Relaxed structures from a DFT study of the aqueous equilibrium [Cu(C2H7NO)(H2O)]⁺ + C2H7NO ⇌ [Cu(C2H7NO)2]⁺ + H2O; ligand, in any protonation state: ethanolamine

They can include metastable forms and fragments. Learned potentials proposed many of the starting structures.

A dissolved species (4 C, 1 Cu, 14 H, 2 N and 2 O atoms, charge +1, singlet), relaxed in B3LYP-D4 in a continuum of water:
23
pbc="F F F"
Cu 0.297 -0.2 -1.267
N -1.583 -0.055 -1.714
C -2.534 -0.812 -0.858
C -2.413 -0.457 0.617
O -1.185 -0.884 1.2
H -1.709 -0.35 -2.687
H -1.842 0.937 -1.701
H -2.339 -1.886 -0.999
H -3.569 -0.61 -1.18
H -2.543 0.631 0.755
H -3.234 -0.96 1.151
N 2.179 -0.379 -0.824
C 2.493 -0.2 0.617
C 2.019 1.141 1.14
O 0.594 1.218 1.031
H 2.728 0.289 -1.375
H 2.503 -1.304 -1.122
H 2.008 -1.014 1.176
H 3.579 -0.272 0.785
H 2.329 1.241 2.194
H 2.48 1.961 0.563
H 0.29 2.102 1.285
H -0.549 -0.136 1.211

A dissolved species (4 C, 1 Cu, 14 H, 2 N and 2 O atoms, charge +1, singlet), relaxed in B3LYP-D4 in a continuum of water:
23
pbc="F F F"
Cu -0.197 1.131 0.747
N 1.205 2.054 -0.231
C 1.801 1.227 -1.311
C 0.763 0.777 -2.329
O -0.332 0.069 -1.76
H 0.841 2.926 -0.63
H 1.944 2.342 0.418
H 2.585 1.792 -1.843
H 2.277 0.353 -0.842
H 0.332 1.654 -2.84
H 1.275 0.164 -3.092
N -1.576 0.191 1.737
C -1.872 -1.182 1.251
C -0.652 -2.079 1.275
O 0.33 -1.589 0.356
H -1.322 0.148 2.73
H -2.437 0.746 1.706
H -2.263 -1.104 0.226
H -2.651 -1.647 1.876
H -0.962 -3.1 0.996
H -0.225 -2.114 2.292
H -0.012 -0.654 -1.179
H 1.146 -2.104 0.446

A dissolved species (4 C, 1 Cu, 14 H, 2 N and 2 O atoms, charge +1, singlet), relaxed in B3LYP-D4 in a continuum of water:
23
pbc="F F F"
Cu -0.396 0.176 -0.865
N -2.058 -0.75 -0.405
C -2.73 -0.218 0.806
C -1.748 -0.026 1.951
O -0.705 0.896 1.627
H -1.839 -1.741 -0.262
H -2.711 -0.729 -1.192
H -3.189 0.747 0.545
H -3.534 -0.897 1.136
H -1.251 -0.979 2.191
H -2.297 0.307 2.847
N 1.184 1.136 -1.506
C 2.438 0.344 -1.445
C 2.596 -0.347 -0.099
O 1.529 -1.254 0.18
H 1.039 1.468 -2.463
H 1.292 1.983 -0.939
H 3.315 0.989 -1.621
H 2.405 -0.409 -2.247
H 2.587 0.396 0.714
H 3.567 -0.868 -0.073
H -1.084 1.785 1.548
H 1.591 -2.009 -0.425

A dissolved species (4 C, 1 Cu, 14 H, 2 N and 2 O atoms, charge +1, singlet), relaxed in B3LYP-D4 in a continuum of water:
23
pbc="F F F"
Cu -0.016 0.226 0.106
N -0.238 0.855 -1.708
C -1.622 1.134 -2.174
C -2.524 -0.072 -2.021
O -2.027 -1.13 -2.841
H 0.323 1.706 -1.819
H 0.194 0.171 -2.338
H -2.031 1.959 -1.574
H -1.6 1.453 -3.229
H -2.553 -0.39 -0.962
H -3.548 0.21 -2.323
N 0.203 -0.388 1.926
C 1.4 0.083 2.672
C 2.694 -0.186 1.921
O 2.961 -1.576 1.736
H 0.193 -1.414 1.92
H -0.637 -0.123 2.451
H 1.305 1.168 2.826
H 1.433 -0.403 3.661
H 2.681 0.332 0.945
H 3.529 0.222 2.51
H -2.552 -1.927 -2.678
H 2.433 -1.91 0.995

A dissolved species with 12 outer waters (4 C, 1 Cu, 38 H, 2 N and 14 O atoms, charge +1, singlet), relaxed in B3LYP-D4 in a continuum of water:
59
pbc="F F F"
Cu 0.634 -0.097 -1.502
N -1.179 -0.241 -2.166
C -2.264 -0.546 -1.203
C -2.26 0.375 0.007
O -1.107 0.184 0.831
H -1.154 -0.982 -2.877
H -1.402 0.627 -2.664
H -2.146 -1.588 -0.875
H -3.245 -0.46 -1.7
H -2.319 1.429 -0.308
H -3.148 0.153 0.618
N 2.453 0.055 -0.864
C 2.603 0.659 0.481
C 2.068 2.078 0.557
O 0.661 2.137 0.313
H 3.028 0.572 -1.537
H 2.84 -0.898 -0.829
H 2.07 0.022 1.198
H 3.666 0.678 0.775
H 2.267 2.469 1.567
H 2.587 2.726 -0.167
H 0.466 2.616 -0.546
H -0.419 0.867 0.63
O -0.057 2.228 -4.289
H -0.944 1.994 -4.605
H 0.414 1.38 -4.246
O -0.507 -2.803 -3.582
H 0.2 -2.671 -4.234
H -1.065 -3.499 -3.965
O 1.923 -2.593 2.394
H 2.444 -2.533 1.564
H 1.935 -1.705 2.82
O 0.58 -3.605 -1.089
H 0.058 -3.195 -0.359
H 0.191 -3.279 -1.929
O 3.016 -2.763 -0.2
H 3.694 -3.437 -0.353
H 2.184 -3.119 -0.609
O 0.022 3.524 -1.823
H -0.075 3.041 -2.675
H -0.886 3.775 -1.532
O -2 -2.595 3.548
H -1.553 -2.661 2.668
H -2.944 -2.708 3.361
O -1.153 0.088 3.583
H -1.21 0.206 2.606
H -1.508 -0.819 3.718
O 1.575 -0.226 3.822
H 0.597 -0.082 3.753
H 1.971 0.582 3.462
O -0.53 -2.505 1.211
H 0.35 -2.557 1.668
H -0.66 -1.545 1.035
O -1.167 3.53 1.823
H -1.658 2.881 2.35
H -0.448 3.011 1.392
O -2.362 4.231 -0.583
H -2.036 3.979 0.316
H -3.09 3.617 -0.763

A dissolved species with 12 outer waters (4 C, 1 Cu, 40 H, 2 N and 15 O atoms, charge +1, singlet), relaxed in B3LYP-D4 in a continuum of water:
62
pbc="F F F"
Cu -0.605 0.151 0.882
N -2.449 0.695 0.61
C -3.481 -0.361 0.74
C -3.416 -1.088 2.076
O -2.21 -1.833 2.253
H -2.523 1.113 -0.324
H -2.652 1.449 1.274
H -3.34 -1.077 -0.082
H -4.489 0.075 0.636
H -3.532 -0.369 2.905
H -4.261 -1.793 2.123
N 1.203 -0.406 1.291
C 1.37 -1.177 2.545
C 0.853 -0.435 3.768
O -0.564 -0.252 3.746
H 1.818 0.416 1.327
H 1.548 -0.971 0.512
H 0.834 -2.131 2.44
H 2.436 -1.409 2.71
H 1.114 -1.024 4.662
H 1.347 0.547 3.856
H -0.778 0.704 3.588
H -1.58 -1.304 2.801
O -1.149 -2.884 -0.123
H -1.472 -2.518 0.731
H -0.218 -3.171 0.032
O 1.072 3.611 -3.697
H 1.728 4.294 -3.492
H 0.741 3.295 -2.819
O 0.147 2.434 -1.384
H 0.711 1.631 -1.49
H -0.735 2.117 -1.694
O 2.069 1.171 -4.503
H 3.012 1.233 -4.717
H 1.79 2.096 -4.287
O -1.152 2.337 3.261
H -0.585 2.684 2.521
H -0.969 2.917 4.015
O -2.158 1.223 -2.323
H -1.774 0.311 -2.378
H -2.452 1.444 -3.219
O 1.479 -3.737 0.099
H 1.751 -3.783 1.027
H 2.087 -3.073 -0.311
O -0.885 -2.774 -4.524
H -0.2 -3.459 -4.464
H -1.707 -3.268 -4.674
O 3.11 -1.898 -1.127
H 2.574 -1.139 -1.479
H 3.772 -1.495 -0.545
O 1.496 0.081 -2.035
H 1.738 0.387 -2.942
H 0.641 -0.411 -2.139
O 2.917 2.045 1.843
H 3.14 2.055 2.787
H 3.685 2.439 1.401
O 0.449 3.243 1.259
H 1.331 2.864 1.468
H 0.268 2.949 0.335
O -0.915 -1.198 -2.249
H -0.932 -1.785 -3.04
H -1.046 -1.788 -1.462

A dissolved species (2 C, 1 Cu, 9 H, 1 N and 2 O atoms, charge +1, singlet), relaxed in B3LYP-D4 in a continuum of water:
15
pbc="F F F"
Cu 0.021 0.465 1.363
N -1.378 -0.301 0.246
C -0.82 -0.991 -0.946
C 0.216 -0.126 -1.637
O 1.273 0.141 -0.707
H -1.954 -0.954 0.784
H -2.015 0.443 -0.054
H -0.357 -1.93 -0.607
H -1.618 -1.24 -1.663
H 0.604 -0.659 -2.521
H -0.239 0.822 -1.972
O 1.244 1.281 2.635
H 1.027 1.161 3.574
H 1.82 0.868 -1.039
H 2.176 1.019 2.544

A dissolved species (2 C, 1 Cu, 11 H, 1 N and 3 O atoms, charge +1, singlet), relaxed in B3LYP-D4 in a continuum of water:
18
pbc="F F F"
Cu -0.9 -0.961 -0.783
N -1.232 0.774 0.051
C -0.644 1.043 1.389
C 0.8 0.598 1.498
O 1.59 1.262 0.501
H -2.24 0.943 0.101
H -0.88 1.473 -0.611
H -0.724 2.118 1.619
H -1.227 0.49 2.139
H 0.872 -0.497 1.361
H 1.172 0.845 2.504
O 1.296 -0.499 -1.651
O -0.937 -2.806 -1.452
H 2.525 1.201 0.75
H 1.222 -0.054 -2.509
H 1.515 0.216 -1.012
H -1.812 -3.178 -1.653
H -0.395 -2.967 -2.243

A dissolved species (2 C, 1 Cu, 9 H, 1 N and 2 O atoms, charge +1, singlet), relaxed in B3LYP-D4 in a continuum of water:
15
pbc="F F F"
Cu -1.046 -0.953 0.296
N -0.254 -0.335 -1.373
C 0.406 0.986 -1.218
C 1.294 1.009 0.011
O 0.481 0.749 1.161
H -0.958 -0.283 -2.113
H 0.432 -1.026 -1.696
H 1.012 1.228 -2.105
H -0.382 1.748 -1.123
H 2.084 0.243 -0.074
H 1.776 1.998 0.093
O -2.009 -1.666 1.828
H -1.518 -1.669 2.668
H 1.049 0.534 1.916
H -2.368 -2.563 1.73

A dissolved species (2 C, 1 Cu, 13 H, 1 N and 4 O atoms, charge +1, singlet), relaxed in B3LYP-D4 in a continuum of water:
21
pbc="F F F"
Cu -0.476 -0.574 1.306
N -1.611 -0.194 -0.272
C -1.046 -0.307 -1.641
C -0.049 0.781 -1.985
O 1.166 0.641 -1.229
H -2.406 -0.836 -0.206
H -2.021 0.739 -0.162
H -0.579 -1.297 -1.747
H -1.858 -0.238 -2.384
H -0.488 1.776 -1.793
H 0.181 0.707 -3.059
O 1.433 -1.668 0.3
O 0.008 -1.153 3.18
O 0.947 1.412 1.419
H 1.08 1.301 0.451
H 2.189 -1.597 0.903
H -0.736 -1.421 3.742
H 0.377 2.192 1.504
H 1.541 -0.927 -0.333
H 0.47 -0.461 3.683
H 1.878 1.124 -1.676

A dissolved species with 12 outer waters (2 C, 1 Cu, 33 H, 1 N and 14 O atoms, charge +1, singlet), relaxed in B3LYP-D4 in a continuum of water:
51
pbc="F F F"
Cu 0.968 -0.331 -1.659
N 2.288 0.312 -2.929
C 2.58 1.753 -2.716
C 2.917 2.034 -1.262
O 1.823 1.664 -0.423
H 1.966 0.166 -3.89
H 3.154 -0.23 -2.845
H 3.421 2.079 -3.35
H 1.689 2.327 -3.01
H 3.815 1.468 -0.963
H 3.138 3.109 -1.148
O -0.436 -0.914 -0.5
H -0.34 -0.64 0.464
H 2.145 1.16 0.373
H -0.797 -1.841 -0.506
O -1.718 2.074 2.051
H -1.327 2.469 1.23
H -1.708 2.771 2.724
O -3.713 0.365 1.029
H -3.422 0.504 0.101
H -3.115 0.958 1.534
O -2.384 0.833 -1.383
H -2.648 0.705 -2.307
H -1.731 0.122 -1.185
O -0.664 2.798 -0.376
H 0.231 2.378 -0.398
H -1.256 2.172 -0.851
O 2.82 -2.428 0.617
H 2.822 -2.397 -0.354
H 3.634 -2.904 0.848
O -3.303 -2.261 1.559
H -3.477 -1.296 1.381
H -4.163 -2.654 1.772
O -1.071 -2.425 3.239
H -1.914 -2.442 2.733
H -0.46 -2.992 2.711
O -1.565 -3.31 -0.246
H -2.305 -3.02 0.346
H -1.971 -3.765 -0.999
O -0.166 -0.174 2.02
H -0.735 0.616 2.178
H -0.517 -0.918 2.573
O 0.546 -3.904 1.502
H 1.32 -3.387 1.192
H -0.125 -3.808 0.793
O 2.511 0.162 1.679
H 2.734 -0.717 1.302
H 1.565 0.058 1.947
O -0.127 4.89 -2.127
H -0.569 4.664 -2.959
H -0.356 4.151 -1.515

A dissolved species with 12 outer waters (2 C, 1 Cu, 37 H, 1 N and 16 O atoms, charge +1, singlet), relaxed in B3LYP-D4 in a continuum of water:
57
pbc="F F F"
Cu 0.241 -0.412 -0.545
N 0.9 0.291 -2.211
C 1.861 1.419 -2.208
C 1.314 2.663 -1.538
O 1.071 2.428 -0.148
H 1.358 -0.515 -2.653
H 0.089 0.513 -2.799
H 2.133 1.682 -3.243
H 2.775 1.088 -1.694
H 2.05 3.474 -1.656
H 0.376 2.978 -2.029
O 2.571 0.717 1.432
O -0.41 -1.307 1.021
O -1.621 2.403 0.522
H 1.156 3.281 0.35
H 2.117 1.315 0.795
H 1.895 0.565 2.134
H -1.407 -1.442 0.958
H 0.042 -2.188 1.114
H -2.151 1.799 -0.048
H -0.688 2.313 0.225
O 1.215 -3.421 1.072
H 2.026 -2.868 0.931
H 1.39 -3.978 1.844
O -3.57 -0.301 3.216
H -2.924 0.447 3.246
H -3.318 -0.882 3.95
O 0.572 -3.825 -1.63
H 0.746 -3.855 -0.665
H 1.297 -3.252 -1.971
O 3.214 -1.691 0.399
H 2.993 -0.789 0.766
H 4.124 -1.873 0.681
O 1.275 4.742 1.233
H 0.412 4.976 1.61
H 1.859 4.65 2.002
O 0.516 0.125 3.214
H -0.178 0.813 3.312
H 0.147 -0.452 2.509
O -3.014 -1.419 0.766
H -3.283 -1.074 1.654
H -3.161 -0.663 0.148
O -1.916 -2.728 -1.88
H -2.211 -2.508 -0.981
H -1.004 -3.102 -1.773
O -1.745 1.759 3.115
H -1.943 2.564 3.617
H -1.719 2.033 2.154
O -1.997 -0.341 -3.18
H -1.936 -1.25 -2.783
H -2.566 -0.438 -3.959
O -3.2 0.712 -0.988
H -4.076 1.065 -1.204
H -2.814 0.397 -1.848
O 2.694 -2.136 -2.292
H 3.463 -2.557 -2.703
H 2.964 -1.944 -1.361

A dissolved species (2 C, 7 H, 1 N and 1 O atoms, singlet), relaxed in B3LYP-D4 in a continuum of water:
11
pbc="F F F"
N 0.366 0.118 -1.494
C -0.218 -0.691 -0.424
C -0.433 0.02 0.911
O 0.787 0.435 1.534
H -0.198 0.955 -1.66
H 1.301 0.44 -1.239
H 0.426 -1.572 -0.261
H -1.199 -1.07 -0.759
H -0.92 -0.668 1.619
H -1.099 0.891 0.77
H 1.187 1.142 1.004

A dissolved species with 12 outer waters (2 C, 31 H, 1 N and 13 O atoms, singlet), relaxed in B3LYP-D4 in a continuum of water:
47
pbc="F F F"
N -1.463 -1.526 -1.488
C -0.97 -2.773 -0.893
C -1.109 -2.853 0.623
O -0.324 -1.857 1.285
H -2.479 -1.459 -1.393
H -1.077 -0.718 -0.994
H 0.092 -2.892 -1.163
H -1.515 -3.617 -1.344
H -0.752 -3.835 0.972
H -2.167 -2.748 0.919
H -0.8 -0.977 1.303
O -1.159 1.971 -0.959
H -1.524 1.774 -1.856
H -0.193 2.106 -1.107
O 0.81 -2.465 3.663
H 0.393 -2.263 2.786
H 1.697 -2.791 3.45
O 1.554 2.222 -1.381
H 1.744 1.39 -1.899
H 1.889 2.96 -1.913
O 1.974 -0.181 -2.497
H 1.945 -0.647 -1.627
H 1.165 -0.454 -2.987
O 2.098 -1.162 0.1
H 1.238 -1.436 0.496
H 2.292 -0.293 0.512
O 2.464 1.464 1.067
H 2.216 1.867 0.198
H 3.355 1.788 1.265
O -2.036 1.417 -3.526
H -1.787 2.142 -4.118
H -1.449 0.663 -3.777
O 0.424 1.774 2.939
H 1.187 1.706 2.321
H 0.628 1.142 3.669
O -1.481 0.539 1.399
H -0.836 1.014 1.982
H -1.408 0.995 0.529
O -2.28 4.12 0.345
H -1.876 3.378 -0.167
H -2.275 4.871 -0.266
O 0.898 -0.056 4.963
H 0.913 -0.942 4.518
H 1.774 0.039 5.365
O -0.416 -0.78 -3.809
H -0.499 -1.434 -4.519
H -0.875 -1.181 -2.984

A dissolved species (4 C, 1 Cu, 14 H, 2 N and 2 O atoms, charge +1, singlet), relaxed in B3LYP-D4 in a continuum of water:
23
pbc="F F F"
Cu -0.062 1.217 0.22
N -1.802 0.985 1.04
C -1.929 -0.057 2.092
C -1.525 -1.439 1.599
O -0.135 -1.546 1.308
H -2.484 0.793 0.297
H -2.088 1.887 1.433
H -1.293 0.236 2.94
H -2.971 -0.104 2.448
H -1.762 -2.163 2.395
H -2.123 -1.712 0.712
N 1.662 1.518 -0.614
C 1.905 0.786 -1.884
C 1.726 -0.714 -1.726
O 0.399 -1.09 -1.349
H 1.772 2.522 -0.784
H 2.4 1.279 0.057
H 1.204 1.171 -2.64
H 2.929 0.977 -2.244
H 2.386 -1.098 -0.933
H 2.006 -1.206 -2.672
H -0.229 -0.842 -2.045
H 0.013 -1.399 0.349

A dissolved species (4 C, 1 Cu, 14 H, 2 N and 2 O atoms, charge +1, singlet), relaxed in B3LYP-D4 in a continuum of water:
23
pbc="F F F"
Cu 0.615 0.959 0.65
N -0.61 0.8 2.15
C -1.566 -0.328 2.014
C -0.853 -1.668 1.892
O 0.092 -1.719 0.831
H -0.085 0.699 3.025
H -1.135 1.674 2.25
H -2.181 -0.142 1.12
H -2.241 -0.371 2.884
H -0.294 -1.882 2.817
H -1.621 -2.455 1.776
N 1.798 1.197 -0.869
C 1.18 1.063 -2.214
C 0.509 -0.285 -2.422
O -0.601 -0.515 -1.552
H 2.572 0.528 -0.79
H 2.236 2.12 -0.799
H 0.443 1.872 -2.335
H 1.947 1.187 -2.996
H 0.189 -0.358 -3.474
H 1.222 -1.1 -2.226
H -0.317 -1.412 -0.007
H -1.299 0.136 -1.725

A dissolved species (4 C, 1 Cu, 14 H, 2 N and 2 O atoms, charge +1, singlet), relaxed in B3LYP-D4 in a continuum of water:
23
pbc="F F F"
Cu 1.14 0.763 -0.009
N 2.007 -0.584 1.088
C 1.134 -1.707 1.518
C 0.517 -2.444 0.347
O -0.372 -1.574 -0.36
H 2.394 -0.129 1.92
H 2.819 -0.962 0.589
H 1.713 -2.432 2.112
H 0.343 -1.297 2.164
H 1.307 -2.803 -0.335
H -0.03 -3.32 0.733
N 0.277 2.083 -1.143
C -1.14 1.752 -1.442
C -1.981 1.638 -0.178
O -1.476 0.703 0.768
H 0.327 3.011 -0.709
H 0.795 2.168 -2.023
H -1.153 0.801 -1.995
H -1.59 2.524 -2.088
H -2.017 2.611 0.338
H -3.013 1.379 -0.476
H -0.7 -2.018 -1.156
H -1.302 -0.162 0.339

A dissolved species (4 C, 1 Cu, 14 H, 2 N and 2 O atoms, charge +1, singlet), relaxed in B3LYP-D4 in a continuum of water:
23
pbc="F F F"
Cu -0.688 0.325 1.065
N -1.079 -1.551 1.354
C 0.058 -2.502 1.244
C 0.776 -2.414 -0.095
O 1.486 -1.192 -0.277
H -1.811 -1.831 0.692
H -1.506 -1.654 2.279
H -0.306 -3.535 1.376
H 0.765 -2.285 2.059
H 1.505 -3.239 -0.139
H 0.056 -2.563 -0.919
N -0.278 2.206 0.81
C 0.531 2.499 -0.401
C -0.122 1.969 -1.661
O -0.219 0.542 -1.578
H -1.15 2.744 0.773
H 0.218 2.556 1.635
H 0.672 3.586 -0.515
H 1.521 2.04 -0.268
H 0.49 2.262 -2.53
H -1.13 2.402 -1.783
H -0.723 0.199 -2.33
H 0.934 -0.564 -0.789

A dissolved species with 12 outer waters (4 C, 1 Cu, 38 H, 2 N and 14 O atoms, charge +1, singlet), relaxed in B3LYP-D4 in a continuum of water:
59
pbc="F F F"
Cu -0.633 1.57 0.918
N -1.165 0.827 2.615
C -2.224 -0.207 2.553
C -1.788 -1.473 1.834
O -1.371 -1.264 0.483
H -0.348 0.45 3.123
H -1.513 1.609 3.188
H -3.105 0.225 2.054
H -2.531 -0.5 3.571
H -0.934 -1.935 2.354
H -2.628 -2.188 1.86
N -0.156 2.323 -0.796
C -1.197 2.326 -1.856
C -1.839 0.965 -2.055
O -2.634 0.594 -0.925
H 0.674 1.812 -1.135
H 0.165 3.285 -0.653
H -1.969 3.061 -1.585
H -0.749 2.641 -2.813
H -2.475 1.008 -2.953
H -1.06 0.2 -2.23
H -1.932 -0.588 0.008
H -3.453 0.133 -1.249
O 1.141 -3.801 -1.472
H 0.155 -3.785 -1.413
H 1.338 -3.744 -2.419
O 2.872 -0.549 1.925
H 2.315 -0.9 1.189
H 3.202 0.314 1.593
O 2.373 0.802 -1.41
H 1.959 -0.006 -1.016
H 2.793 1.253 -0.644
O 1.207 -0.301 4.067
H 1.843 -0.363 3.308
H 1.614 0.325 4.684
O 1.273 -1.361 -0.166
H 1.332 -2.225 -0.639
H 0.32 -1.267 0.078
O 4.773 0.059 -2.492
H 3.86 0.305 -2.188
H 4.861 0.45 -3.374
O -2.367 3.096 4.215
H -1.702 3.709 4.565
H -2.893 3.639 3.607
O -1.577 -3.481 -1.081
H -1.526 -2.695 -0.477
H -1.976 -4.188 -0.551
O 6.143 1.31 -0.464
H 5.738 0.884 -1.262
H 6.629 2.077 -0.803
O 3.773 1.831 0.771
H 4.688 1.749 0.396
H 3.711 2.718 1.154
O -3.303 -2.735 -3.093
H -2.657 -3.021 -2.4
H -2.759 -2.387 -3.815
O -4.739 -0.785 -1.84
H -5.284 -0.312 -2.488
H -4.268 -1.49 -2.357

A dissolved species with 12 outer waters (4 C, 1 Cu, 40 H, 2 N and 15 O atoms, charge +1, singlet), relaxed in B3LYP-D4 in a continuum of water:
62
pbc="F F F"
Cu -1.606 0.656 -0.974
N -2.836 -0.055 0.338
C -2.912 -1.533 0.403
C -1.601 -2.169 0.843
O -0.486 -1.801 0.031
H -2.627 0.324 1.271
H -3.762 0.325 0.104
H -3.2 -1.908 -0.59
H -3.691 -1.849 1.116
H -1.351 -1.856 1.869
H -1.728 -3.265 0.843
N -0.415 1.303 -2.356
C -0.425 0.527 -3.622
C -0.081 -0.942 -3.417
O -1.002 -1.641 -2.581
H 0.548 1.319 -1.988
H -0.645 2.278 -2.568
H -1.421 0.621 -4.08
H 0.309 0.948 -4.329
H -0.028 -1.423 -4.408
H 0.906 -1.04 -2.941
H -0.712 -1.824 -0.938
H -1.93 -1.526 -2.903
O 1.073 0.2 1.059
H 1.802 -0.334 1.463
H 0.454 -0.468 0.679
O 2.432 0.175 4.569
H 3.085 0.808 4.904
H 1.71 0.729 4.191
O 3.508 -1.478 -1.417
H 2.944 -2.086 -0.871
H 3.778 -1.989 -2.194
O 0.366 1.566 3.25
H 0.585 1.109 2.391
H 0.641 2.488 3.126
O 5.16 -0.436 0.625
H 4.705 -0.84 -0.148
H 5.053 0.531 0.477
O 2.01 -2.973 0.323
H 1.09 -2.636 0.226
H 2.352 -2.506 1.114
O -5.214 1.845 -0.193
H -5.241 2.103 -1.127
H -4.512 2.414 0.204
O 4.586 2.233 -0.02
H 3.754 1.911 -0.453
H 4.288 2.774 0.727
O -3.596 -1.217 -3.347
H -3.894 -0.468 -2.806
H -4.181 -1.948 -3.092
O -3.178 3.292 1.029
H -2.865 2.672 1.733
H -2.448 3.323 0.391
O -2.354 1.459 2.919
H -2.813 1.472 3.772
H -1.389 1.518 3.13
O 2.374 1.081 -1.17
H 2.77 0.223 -1.439
H 1.879 0.838 -0.348
O 3.086 -1.222 2.264
H 2.999 -0.75 3.125
H 3.896 -0.881 1.812
